Relaxed structures: PoBiBr

Sheets with different numbers of (0001) layers were taken from layered PoBiBr, stacked as in the bulk. Each sheet stands free in vacuum, and its atoms and in-plane lattice relaxed.

PoBiBr (P3m1), relaxed in rVV10:
{"group": "P3m1", "cell": {"a": 4.431, "c": 6.447}, "sites": [["Bi", "1b", "1/3", "2/3", 0.0019], ["Br", "1a", 0, 0, 0.7006], ["Po", "1c", "2/3", "1/3", 0.2846]]}

A sheet of PoBiBr (P3m1), 1 layer, relaxed in r2SCAN+D3(BJ):
3
Lattice="4.3499 0 0 -2.175 3.7671 0 0 0 16.768" pbc="T T F"
Br 2.175 1.256 6.603
Bi 0 0 8.39
Po 0 2.511 10.218

A sheet of PoBiBr (P3m1), 1 layer, relaxed in rVV10:
3
Lattice="4.4041 0 0 -2.202 3.814 0 0 0 16.768" pbc="T T F"
Br 2.202 1.271 6.573
Bi 0 0 8.387
Po 0 2.543 10.252

A sheet of PoBiBr (P3m1), 2 layers, relaxed in r2SCAN+D3(BJ):
6
Lattice="4.355 0 0 -2.1775 3.7716 0 0 0 23.2187" pbc="T T F"
Br 2.178 1.257 6.481
Bi 0 0 8.268
Po 0 2.514 10.091
Br 2.178 1.257 13.18
Bi 0 0 14.967
Po 0 2.514 16.788

A sheet of PoBiBr (P3m1), 2 layers, relaxed in rVV10:
6
Lattice="4.4223 0 0 -2.2112 3.8299 0 0 0 23.2187" pbc="T T F"
Br 2.211 1.277 6.524
Bi 0 0 8.333
Po 0 2.553 10.185
Br 2.211 1.277 13.075
Bi 0 0 14.9
Po 0 2.553 16.757

A sheet of PoBiBr (P3m1), 3 layers, relaxed in r2SCAN+D3(BJ):
9
Lattice="4.3587 0 0 -2.1793 3.7747 0 0 0 29.6693" pbc="T T F"
Br 2.179 1.258 6.376
Bi 0 0 8.167
Po 0 2.516 9.985
Br 2.179 1.258 13.046
Bi 0 0 14.851
Po 0 2.516 16.665
Br 2.179 1.258 19.734
Bi 0 0 21.528
Po 0 2.516 23.339

A sheet of PoBiBr (P3m1), 3 layers, relaxed in rVV10:
9
Lattice="4.4263 0 0 -2.2132 3.8333 0 0 0 29.6693" pbc="T T F"
Br 2.213 1.278 6.469
Bi 0 0 8.277
Po 0 2.556 10.143
Br 2.213 1.278 13.016
Bi 0 0 14.858
Po 0 2.556 16.701
Br 2.213 1.278 19.576
Bi 0 0 21.406
Po 0 2.556 23.244
